Relaxed structures: P63/mmc Ti3Al(10-10) on Fm-3m KCl(100)

3 cells of Ti3Al(10-10) on 4 of KCl(100), with [0001] along [011]; the film is strained by +2.5% and −4.6% in the plane and +0.5% along its normal. The learned potential PET-MAD placed the film on the substrate, for up to three pairs of terminations. DFT then relaxed up to 6 Å on each side of the interface, with the rest of the substrate held and the rest of the film rigid, and the same atoms of each slab alone.

The interface (18 Al, 24 Cl, 24 K and 54 Ti atoms), relaxed in r2SCAN+rVV10:
120
Lattice="4.4126 0 0 0 17.6503 0 0 0 44.8" pbc="T T F"
Cl 4.41 0.002 6.693
K 2.205 2.208 6.719
Cl 4.41 4.414 6.693
K 2.205 6.621 6.719
Cl 4.41 8.827 6.693
K 2.205 11.033 6.719
Cl 4.41 13.239 6.693
K 2.205 15.446 6.719
K 0.007 0.005 9.811
Cl 2.209 2.209 9.812
K 0.007 4.418 9.811
Cl 2.209 6.622 9.812
K 0.007 8.83 9.811
Cl 2.209 11.035 9.812
K 0.007 13.243 9.811
Cl 2.209 15.447 9.812
Cl 0 0 12.936
K 2.206 2.206 12.936
Cl 0 4.413 12.936
K 2.206 6.619 12.936
Cl 0 8.825 12.936
K 2.206 11.031 12.936
Cl 0 13.238 12.936
K 2.206 15.444 12.936
K 0 0 16.056
Cl 2.206 2.206 16.056
K 0 4.413 16.056
Cl 2.206 6.619 16.056
K 0 8.825 16.056
Cl 2.206 11.031 16.056
K 0 13.238 16.056
Cl 2.206 15.444 16.056
K 2.213 2.222 19.163
Cl 0.007 4.443 19.172
K 2.213 6.638 19.241
Cl 0.007 8.833 19.174
K 2.213 11.054 19.163
Cl 0.007 13.281 19.156
K 2.213 15.462 19.199
Cl 0.007 17.644 19.158
Cl 2.225 2.136 22.245
Cl 2.225 11.183 22.243
K 0.019 0.046 22.256
K 0.019 4.386 22.301
K 0.019 8.934 22.301
K 0.019 13.272 22.255
Cl 2.225 6.663 22.641
Cl 2.225 15.485 22.578
Ti 2.227 2.304 24.882
Ti 2.227 11.034 24.881
Ti 2.227 14.149 24.995
Ti 2.227 16.842 24.997
Ti 2.227 5.207 25.069
Ti 2.227 8.132 25.069
Al 0.021 0.778 25.673
Al 0.02 12.561 25.672
Ti 0.021 3.706 25.832
Al 0.021 6.67 25.771
Ti 0.021 9.633 25.832
Ti 0.021 15.495 25.92
Ti 2.227 0.78 27.335
Ti 2.227 12.56 27.334
Al 2.227 3.701 27.421
Ti 2.227 6.67 27.411
Al 2.227 9.639 27.421
Al 2.227 15.495 27.466
Ti 0.021 2.278 28.238
Ti 0.021 5.137 28.233
Ti 0.021 8.203 28.234
Ti 0.021 11.062 28.238
Ti 0.021 14.055 28.244
Ti 0.021 16.934 28.244
Ti 2.228 2.292 29.961
Ti 2.227 5.165 29.961
Ti 2.228 8.175 29.961
Ti 2.227 11.048 29.961
Ti 2.228 14.058 29.961
Ti 2.227 16.932 29.961
Ti 0.021 0.785 30.77
Al 0.022 3.728 30.761
Ti 0.021 6.669 30.77
Al 0.022 9.611 30.761
Ti 0.021 12.552 30.77
Al 0.022 15.495 30.761
Al 2.228 0.787 32.43
Ti 2.228 3.728 32.422
Al 2.228 6.671 32.43
Ti 2.228 9.611 32.422
Al 2.228 12.554 32.43
Ti 2.228 15.495 32.422
Ti 0.02 2.225 33.232
Ti 0.022 5.23 33.23
Ti 0.02 8.109 33.232
Ti 0.022 11.113 33.23
Ti 0.02 13.992 33.232
Ti 0.022 16.996 33.23
Ti 2.224 2.229 34.962
Ti 2.225 5.231 34.96
Ti 2.224 8.113 34.962
Ti 2.225 11.114 34.96
Ti 2.224 13.996 34.962
Ti 2.225 16.997 34.96
Al 0.018 0.788 35.718
Al 0.018 6.671 35.718
Al 0.018 12.555 35.718
Ti 0.019 3.729 35.76
Ti 0.019 9.613 35.76
Ti 0.019 15.496 35.76
Ti 2.225 0.788 37.355
Al 2.224 3.731 37.433
Ti 2.225 6.671 37.355
Al 2.224 9.614 37.433
Ti 2.225 12.555 37.355
Al 2.224 15.498 37.433
Ti 0.017 2.217 38.106
Ti 0.017 5.24 38.114
Ti 0.017 8.101 38.106
Ti 0.017 11.123 38.114
Ti 0.017 13.984 38.106
Ti 0.017 17.007 38.114

The strained slab of P63/mmc Ti3Al(10-10) alone (18 Al and 54 Ti atoms), relaxed in r2SCAN+rVV10:
72
Lattice="4.4126 0 0 0 17.6503 0 0 0 26.88" pbc="T T F"
Ti 2.231 2.314 6.891
Ti 2.231 5.13 6.891
Ti 2.231 8.197 6.891
Ti 2.231 11.014 6.891
Ti 2.231 14.081 6.891
Ti 2.231 16.897 6.891
Al 0.025 0.78 7.529
Al 0.025 6.664 7.529
Al 0.025 12.547 7.529
Ti 0.025 3.722 7.691
Ti 0.025 9.605 7.691
Ti 0.025 15.489 7.691
Ti 2.231 0.781 9.216
Ti 2.231 6.664 9.216
Ti 2.231 12.547 9.216
Al 2.231 3.722 9.294
Al 2.231 9.605 9.294
Al 2.231 15.489 9.294
Ti 0.025 2.292 10.076
Ti 0.025 5.152 10.076
Ti 0.025 8.175 10.076
Ti 0.025 11.036 10.076
Ti 0.025 14.059 10.076
Ti 0.025 16.919 10.076
Ti 2.232 2.286 11.806
Ti 2.231 5.159 11.806
Ti 2.232 8.169 11.806
Ti 2.231 11.043 11.806
Ti 2.232 14.053 11.806
Ti 2.231 16.926 11.806
Ti 0.025 0.78 12.614
Al 0.026 3.722 12.606
Ti 0.025 6.663 12.614
Al 0.026 9.606 12.606
Ti 0.025 12.547 12.614
Al 0.026 15.489 12.606
Al 2.232 0.781 14.274
Ti 2.232 3.722 14.266
Al 2.232 6.665 14.274
Ti 2.232 9.606 14.266
Al 2.232 12.548 14.274
Ti 2.232 15.489 14.266
Ti 0.024 2.22 15.076
Ti 0.027 5.224 15.074
Ti 0.024 8.103 15.076
Ti 0.027 11.107 15.074
Ti 0.024 13.986 15.076
Ti 0.027 16.991 15.074
Ti 2.228 2.223 16.806
Ti 2.23 5.225 16.804
Ti 2.228 8.107 16.806
Ti 2.23 11.108 16.804
Ti 2.228 13.99 16.806
Ti 2.23 16.992 16.804
Al 0.022 0.782 17.563
Ti 0.023 3.724 17.604
Al 0.022 6.665 17.563
Ti 0.023 9.607 17.604
Al 0.022 12.549 17.563
Ti 0.023 15.49 17.604
Ti 2.229 0.782 19.2
Ti 2.229 6.666 19.2
Ti 2.229 12.549 19.2
Al 2.228 3.725 19.277
Al 2.228 9.609 19.277
Al 2.228 15.492 19.277
Ti 0.021 2.212 19.95
Ti 0.021 5.234 19.958
Ti 0.021 8.095 19.95
Ti 0.021 11.117 19.958
Ti 0.021 13.979 19.95
Ti 0.021 17.001 19.958

The interface (18 Al, 24 Cl, 24 K and 54 Ti atoms), relaxed in r2SCAN+rVV10:
120
Lattice="4.4126 0 0 0 17.6503 0 0 0 44.8" pbc="T T F"
Cl 4.41 0.002 6.503
K 2.205 2.208 6.528
Cl 4.41 4.414 6.503
K 2.205 6.621 6.528
Cl 4.41 8.827 6.503
K 2.205 11.033 6.528
Cl 4.41 13.239 6.503
K 2.205 15.446 6.528
K 0.007 0.005 9.621
Cl 2.209 2.209 9.621
K 0.007 4.418 9.621
Cl 2.209 6.622 9.621
K 0.007 8.83 9.621
Cl 2.209 11.035 9.621
K 0.007 13.243 9.621
Cl 2.209 15.447 9.621
Cl 0 0 12.745
K 2.206 2.206 12.745
Cl 0 4.413 12.745
K 2.206 6.619 12.745
Cl 0 8.825 12.745
K 2.206 11.031 12.745
Cl 0 13.238 12.745
K 2.206 15.444 12.745
K 0 0 15.865
Cl 2.206 2.206 15.865
K 0 4.413 15.865
Cl 2.206 6.619 15.865
K 0 8.825 15.865
Cl 2.206 11.031 15.865
K 0 13.238 15.865
Cl 2.206 15.444 15.865
K 2.191 15.41 18.788
Cl 4.397 13.177 18.914
Cl 4.397 17.644 18.916
K 2.191 2.114 19.049
K 2.191 11.058 19.049
Cl 4.398 4.353 19.122
K 2.192 6.584 19.09
Cl 4.398 8.813 19.122
Cl 2.175 15.37 21.632
K 4.381 13.489 22.066
K 4.381 17.255 22.052
Cl 2.175 1.641 22.335
K 4.381 4.104 22.315
Cl 2.174 6.539 22.304
K 4.381 8.987 22.316
Cl 2.175 11.442 22.329
Ti 2.172 0.812 24.823
Ti 2.172 6.52 24.832
Ti 2.172 12.227 24.822
Al 2.171 15.348 24.986
Al 2.171 3.644 25.165
Al 2.171 9.404 25.167
Ti 4.378 13.838 25.81
Ti 4.378 16.852 25.808
Ti 4.378 2.112 25.866
Ti 4.378 5.097 25.87
Ti 4.378 7.942 25.873
Ti 4.378 10.926 25.862
Ti 2.171 13.879 27.526
Ti 2.171 16.829 27.525
Ti 2.171 2.125 27.563
Ti 2.171 5.082 27.593
Ti 2.171 7.976 27.594
Ti 2.171 10.934 27.563
Al 4.377 3.591 28.329
Al 4.377 9.465 28.329
Al 4.377 15.353 28.298
Ti 4.377 0.642 28.392
Ti 4.377 6.529 28.43
Ti 4.377 12.416 28.393
Al 2.172 0.646 30.027
Ti 2.171 3.587 30.02
Al 2.172 6.53 30.027
Ti 2.171 9.47 30.02
Al 2.172 12.413 30.027
Ti 2.171 15.354 30.02
Ti 4.376 2.084 30.83
Ti 4.379 5.089 30.827
Ti 4.376 7.968 30.83
Ti 4.379 10.972 30.827
Ti 4.376 13.851 30.83
Ti 4.379 16.855 30.827
Ti 2.17 2.082 32.554
Ti 2.171 5.092 32.554
Ti 2.17 7.966 32.554
Ti 2.171 10.976 32.554
Ti 2.17 13.849 32.554
Ti 2.171 16.859 32.554
Al 4.378 0.645 33.355
Ti 4.377 3.586 33.363
Al 4.378 6.529 33.355
Ti 4.377 9.47 33.363
Al 4.378 12.412 33.355
Ti 4.377 15.353 33.363
Ti 2.171 0.649 35.004
Al 2.168 3.589 35.004
Ti 2.171 6.532 35.004
Al 2.168 9.473 35.004
Ti 2.171 12.415 35.004
Al 2.168 15.356 35.004
Ti 4.377 2.131 35.825
Ti 4.376 5.044 35.823
Ti 4.377 8.014 35.825
Ti 4.376 10.928 35.823
Ti 4.377 13.898 35.825
Ti 4.376 16.811 35.823
Ti 2.172 2.151 37.488
Ti 2.171 5.033 37.488
Ti 2.172 8.034 37.488
Ti 2.171 10.916 37.488
Ti 2.172 13.918 37.488
Ti 2.171 16.8 37.488
Ti 4.376 0.652 38.332
Al 4.374 3.593 38.323
Ti 4.376 6.535 38.332
Al 4.374 9.476 38.323
Ti 4.376 12.418 38.332
Al 4.374 15.359 38.323

The strained slab of P63/mmc Ti3Al(10-10) alone (18 Al and 54 Ti atoms), relaxed in r2SCAN+rVV10:
72
Lattice="4.4126 0 0 0 17.6503 0 0 0 26.88" pbc="T T F"
Ti 2.169 0.632 6.743
Ti 2.168 6.516 6.743
Ti 2.169 12.399 6.743
Al 2.168 3.574 6.789
Al 2.168 9.458 6.789
Al 2.169 15.341 6.789
Ti 4.375 2.091 7.617
Ti 4.375 5.058 7.618
Ti 4.375 7.975 7.617
Ti 4.375 10.942 7.617
Ti 4.376 13.858 7.616
Ti 4.376 16.825 7.617
Ti 2.169 2.119 9.332
Ti 2.169 5.025 9.333
Ti 2.169 8.003 9.332
Ti 2.169 10.909 9.332
Ti 2.17 13.886 9.332
Ti 2.17 16.792 9.332
Al 4.375 3.572 10.089
Al 4.375 9.456 10.089
Al 4.376 15.339 10.089
Ti 4.376 0.631 10.154
Ti 4.376 6.514 10.153
Ti 4.376 12.398 10.154
Al 2.17 0.632 11.787
Ti 2.17 3.572 11.779
Al 2.17 6.515 11.787
Ti 2.17 9.456 11.779
Al 2.17 12.398 11.787
Ti 2.17 15.339 11.779
Ti 4.374 2.07 12.589
Ti 4.377 5.074 12.587
Ti 4.374 7.953 12.589
Ti 4.377 10.957 12.587
Ti 4.374 13.837 12.589
Ti 4.377 16.841 12.587
Ti 2.169 2.068 14.314
Ti 2.169 5.078 14.314
Ti 2.169 7.951 14.314
Ti 2.169 10.961 14.314
Ti 2.169 13.835 14.314
Ti 2.169 16.845 14.314
Al 4.377 0.631 15.114
Ti 4.375 3.572 15.123
Al 4.377 6.514 15.114
Ti 4.375 9.455 15.123
Al 4.377 12.398 15.114
Ti 4.375 15.338 15.123
Ti 2.169 0.634 16.764
Al 2.166 3.575 16.764
Ti 2.169 6.517 16.764
Al 2.166 9.458 16.764
Ti 2.169 12.401 16.764
Al 2.166 15.341 16.764
Ti 4.375 2.116 17.584
Ti 4.374 5.029 17.582
Ti 4.375 8 17.584
Ti 4.374 10.913 17.582
Ti 4.375 13.883 17.584
Ti 4.374 16.796 17.582
Ti 2.17 2.136 19.248
Ti 2.169 5.018 19.247
Ti 2.17 8.02 19.248
Ti 2.169 10.902 19.247
Ti 2.17 13.903 19.248
Ti 2.169 16.785 19.247
Ti 4.375 0.637 20.092
Al 4.373 3.578 20.083
Ti 4.375 6.521 20.092
Al 4.373 9.461 20.083
Ti 4.375 12.404 20.092
Al 4.373 15.345 20.083
